Relaxed structures: Pmc21 ScAlN2(010) [wurtzite (10-10)] on Fd-3m C(100)

3 cells of ScAlN2(010) on 8 of C(100), with [001] along [011]; the film is strained by +2.0% and +1.0% in the plane and −1.5% along its normal. The learned potential PET-MAD placed the film on the substrate, for up to three pairs of terminations. DFT then relaxed up to 6 Å on each side of the interface, with the rest of the substrate held and the rest of the film rigid, and the same atoms of each slab alone.

The interface (24 Al, 128 C, 16 H, 48 N and 24 Sc atoms), relaxed in r2SCAN+rVV10:
240
Lattice="5.0329 0 0 0 10.0658 0 0 0 50.4" pbc="T T F"
H 2.271 1.26 6.711
H 4.787 1.26 6.711
H 2.271 3.776 6.711
H 4.787 3.776 6.711
H 2.271 6.293 6.711
H 4.787 6.293 6.711
H 2.271 8.809 6.711
H 4.787 8.809 6.711
H 1.155 1.256 7.476
H 3.671 1.256 7.476
H 1.155 3.772 7.476
H 3.671 3.772 7.476
H 1.155 6.288 7.476
H 3.671 6.288 7.476
H 1.155 8.805 7.476
H 3.671 8.805 7.476
C 0.148 1.259 7.728
C 2.665 1.259 7.728
C 0.148 3.776 7.728
C 2.665 3.776 7.728
C 0.148 6.292 7.728
C 2.665 6.292 7.728
C 0.148 8.808 7.728
C 2.665 8.808 7.728
C 2.511 0.001 8.563
C 5.028 0.001 8.563
C 2.511 2.517 8.563
C 5.028 2.517 8.563
C 2.511 5.034 8.563
C 5.028 5.034 8.563
C 2.511 7.55 8.563
C 5.028 7.55 8.563
C 1.256 0 9.462
C 3.773 0 9.462
C 1.256 2.517 9.462
C 3.773 2.517 9.462
C 1.256 5.033 9.462
C 3.773 5.033 9.462
C 1.256 7.55 9.462
C 3.773 7.55 9.462
C 1.259 1.258 10.345
C 3.775 1.258 10.345
C 1.259 3.775 10.345
C 3.775 3.775 10.345
C 1.259 6.291 10.345
C 3.775 6.291 10.345
C 1.259 8.807 10.345
C 3.775 8.807 10.345
C 0 1.258 11.233
C 2.516 1.258 11.233
C 0 3.774 11.233
C 2.516 3.774 11.233
C 0 6.291 11.233
C 2.516 6.291 11.233
C 0 8.807 11.233
C 2.516 8.807 11.233
C 0 0 12.119
C 2.517 0 12.119
C 0 2.517 12.119
C 2.517 2.517 12.119
C 0 5.033 12.119
C 2.517 5.033 12.119
C 0 7.549 12.119
C 2.517 7.549 12.119
C 1.258 0 13.009
C 3.775 0 13.009
C 1.258 2.517 13.009
C 3.775 2.517 13.009
C 1.258 5.033 13.009
C 3.775 5.033 13.009
C 1.258 7.549 13.009
C 3.775 7.549 13.009
C 1.258 1.258 13.899
C 3.775 1.258 13.899
C 1.258 3.775 13.899
C 3.775 3.775 13.899
C 1.258 6.291 13.899
C 3.775 6.291 13.899
C 1.258 8.808 13.899
C 3.775 8.808 13.899
C 0 1.258 14.788
C 2.517 1.258 14.788
C 0 3.775 14.788
C 2.517 3.775 14.788
C 0 6.291 14.788
C 2.517 6.291 14.788
C 0 8.808 14.788
C 2.517 8.808 14.788
C 0 0 15.678
C 2.517 0 15.678
C 0 2.517 15.678
C 2.517 2.517 15.678
C 0 5.033 15.678
C 2.517 5.033 15.678
C 0 7.549 15.678
C 2.517 7.549 15.678
C 1.258 0 16.568
C 3.775 0 16.568
C 1.258 2.517 16.568
C 3.775 2.517 16.568
C 1.258 5.033 16.568
C 3.775 5.033 16.568
C 1.258 7.549 16.568
C 3.775 7.549 16.568
C 1.242 8.808 17.448
C 3.783 8.808 17.447
C 1.247 1.264 17.459
C 3.787 1.26 17.452
C 1.261 3.775 17.476
C 3.791 3.774 17.458
C 1.248 6.286 17.459
C 3.787 6.29 17.453
C 2.521 1.27 18.293
C 2.549 3.774 18.317
C 2.522 6.278 18.293
C 2.505 8.806 18.282
C 5.022 1.263 18.405
C 5.026 3.771 18.413
C 5.023 6.285 18.405
C 5.02 8.807 18.39
C 2.524 0.011 19.11
C 2.524 7.535 19.11
C 2.546 2.515 19.17
C 2.546 5.034 19.169
C 0.004 5.032 19.347
C 5.005 7.554 19.319
C 5.005 10.06 19.32
C 0 2.513 19.352
C 1.3 0.01 20.124
C 1.357 2.516 20.108
C 1.358 5.028 20.109
C 1.3 7.534 20.125
C 3.65 7.556 20.124
C 3.651 10.054 20.123
C 3.693 2.5 20.234
C 3.697 5.046 20.231
C 1.772 8.805 20.754
C 1.676 1.27 20.902
C 1.666 3.772 20.919
C 1.676 6.274 20.903
C 3.242 8.806 20.887
C 3.285 1.174 21.027
C 3.284 6.37 21.028
C 3.264 3.775 21.071
N 3.724 0.828 22.439
N 3.722 6.717 22.441
N 3.619 3.772 22.567
Sc 0.774 0.502 22.682
Sc 0.773 7.039 22.683
Sc 0.702 3.77 22.814
Al 3.245 8.801 23.152
Al 3.172 2.188 23.569
Al 3.171 5.354 23.57
N 1.432 8.803 23.592
N 1.349 2.1 23.8
N 1.347 5.441 23.8
N 3.896 8.804 25.028
N 3.855 2.101 25.317
N 3.855 5.442 25.317
Al 0.739 8.804 25.324
Al 0.701 2.082 25.497
Al 0.7 5.46 25.497
N 1.146 0.376 26.31
Sc 3.32 0.367 26.272
N 1.146 7.166 26.31
Sc 3.32 7.175 26.272
N 1.137 3.771 26.358
Sc 3.287 3.771 26.38
Sc 0.786 0.415 28.398
N 3.654 0.417 28.436
Sc 0.786 3.771 28.398
N 3.654 3.773 28.436
Sc 0.786 7.126 28.398
N 3.654 7.128 28.436
Al 3.224 2.09 29.338
Al 3.224 5.446 29.338
Al 3.224 8.801 29.338
N 1.345 2.092 29.456
N 1.345 5.447 29.456
N 1.345 8.803 29.456
N 3.861 2.093 31.099
N 3.861 5.449 31.099
N 3.861 8.804 31.099
Al 0.709 2.09 31.218
Al 0.709 5.445 31.218
Al 0.709 8.801 31.218
N 1.136 0.419 32.121
N 1.136 3.774 32.121
N 1.136 7.129 32.121
Sc 3.305 0.416 32.158
Sc 3.305 3.771 32.158
Sc 3.305 7.126 32.158
Sc 0.786 0.415 34.228
Sc 0.786 3.771 34.228
Sc 0.786 7.126 34.228
N 3.654 0.417 34.266
N 3.654 3.773 34.266
N 3.654 7.128 34.266
Al 3.224 2.09 35.168
Al 3.224 5.446 35.168
Al 3.224 8.801 35.168
N 1.345 2.092 35.285
N 1.345 5.447 35.285
N 1.345 8.803 35.285
N 3.861 2.093 36.929
N 3.861 5.449 36.929
N 3.861 8.804 36.929
Al 0.709 2.09 37.047
Al 0.709 5.445 37.047
Al 0.709 8.801 37.047
N 1.136 0.419 37.95
Sc 3.305 0.416 37.988
N 1.136 3.774 37.95
Sc 3.305 3.771 37.988
N 1.136 7.129 37.95
Sc 3.305 7.126 37.988
Sc 0.788 0.42 40.051
N 3.657 0.419 40.091
Sc 0.788 3.775 40.051
N 3.657 3.774 40.091
Sc 0.788 7.13 40.051
N 3.657 7.13 40.091
Al 3.223 2.097 40.964
Al 3.223 5.452 40.964
Al 3.223 8.807 40.964
N 1.351 2.097 41.081
N 1.351 5.452 41.081
N 1.351 8.808 41.081
N 3.873 2.096 42.744
N 3.873 5.451 42.744
N 3.873 8.807 42.744
Al 0.761 2.095 42.887
Al 0.761 5.451 42.887
Al 0.761 8.806 42.887
N 1.23 0.417 43.686
Sc 3.256 0.419 43.698
N 1.23 3.772 43.686
Sc 3.256 3.774 43.698
N 1.23 7.128 43.686
Sc 3.256 7.13 43.698

The strained slab of Pmc21 ScAlN2(010) [wurtzite (10-10)] alone (24 Al, 48 N and 24 Sc atoms), relaxed in r2SCAN+rVV10:
96
Lattice="5.0329 0 0 0 10.0658 0 0 0 34.56" pbc="T T F"
Sc 0.712 0.417 6.742
Sc 0.712 3.772 6.742
Sc 0.712 7.127 6.742
N 3.718 0.417 6.788
N 3.718 3.772 6.788
N 3.718 7.127 6.788
Al 3.235 2.094 7.585
Al 3.235 5.45 7.585
Al 3.235 8.805 7.585
N 1.308 2.094 7.715
N 1.308 5.45 7.715
N 1.308 8.805 7.715
N 3.818 2.094 9.391
N 3.818 5.449 9.391
N 3.818 8.805 9.391
Al 0.661 2.094 9.501
Al 0.661 5.449 9.501
Al 0.661 8.805 9.501
N 1.106 0.416 10.382
Sc 3.267 0.416 10.423
N 1.106 3.772 10.382
Sc 3.267 3.772 10.423
N 1.106 7.127 10.382
Sc 3.267 7.127 10.423
Sc 0.75 0.414 12.485
N 3.618 0.415 12.523
Sc 0.75 3.769 12.485
N 3.618 3.771 12.523
Sc 0.75 7.124 12.485
N 3.618 7.126 12.523
Al 3.188 2.088 13.426
Al 3.188 5.444 13.426
Al 3.188 8.799 13.426
N 1.308 2.09 13.543
N 1.308 5.446 13.543
N 1.308 8.801 13.543
N 3.825 2.092 15.187
N 3.825 5.447 15.187
N 3.825 8.802 15.187
Al 0.673 2.088 15.305
Al 0.673 5.444 15.305
Al 0.673 8.799 15.305
N 1.1 0.417 16.208
Sc 3.268 0.414 16.246
N 1.1 3.772 16.208
Sc 3.268 3.769 16.246
N 1.1 7.128 16.208
Sc 3.268 7.124 16.246
Sc 0.75 0.414 18.315
Sc 0.75 3.769 18.315
Sc 0.75 7.124 18.315
N 3.618 0.415 18.353
N 3.618 3.771 18.353
N 3.618 7.126 18.353
Al 3.188 2.088 19.255
Al 3.188 5.444 19.255
Al 3.188 8.799 19.255
N 1.308 2.09 19.373
N 1.308 5.446 19.373
N 1.308 8.801 19.373
N 3.825 2.092 21.017
N 3.825 5.447 21.017
N 3.825 8.802 21.017
Al 0.673 2.088 21.135
Al 0.673 5.444 21.135
Al 0.673 8.799 21.135
N 1.1 0.417 22.038
N 1.1 3.772 22.038
N 1.1 7.128 22.038
Sc 3.268 0.414 22.075
Sc 3.268 3.769 22.075
Sc 3.268 7.124 22.075
Sc 0.752 0.418 24.138
Sc 0.752 3.773 24.138
Sc 0.752 7.129 24.138
N 3.621 0.417 24.179
N 3.621 3.773 24.179
N 3.621 7.128 24.179
Al 3.187 2.095 25.051
Al 3.187 5.45 25.051
Al 3.187 8.806 25.051
N 1.314 2.095 25.168
N 1.314 5.451 25.168
N 1.314 8.806 25.168
N 3.837 2.094 26.831
N 3.837 5.45 26.831
N 3.837 8.805 26.831
Al 0.725 2.094 26.974
Al 0.725 5.449 26.974
Al 0.725 8.804 26.974
N 1.194 0.415 27.773
Sc 3.219 0.417 27.785
N 1.194 3.771 27.773
Sc 3.219 3.773 27.785
N 1.194 7.126 27.773
Sc 3.219 7.128 27.785
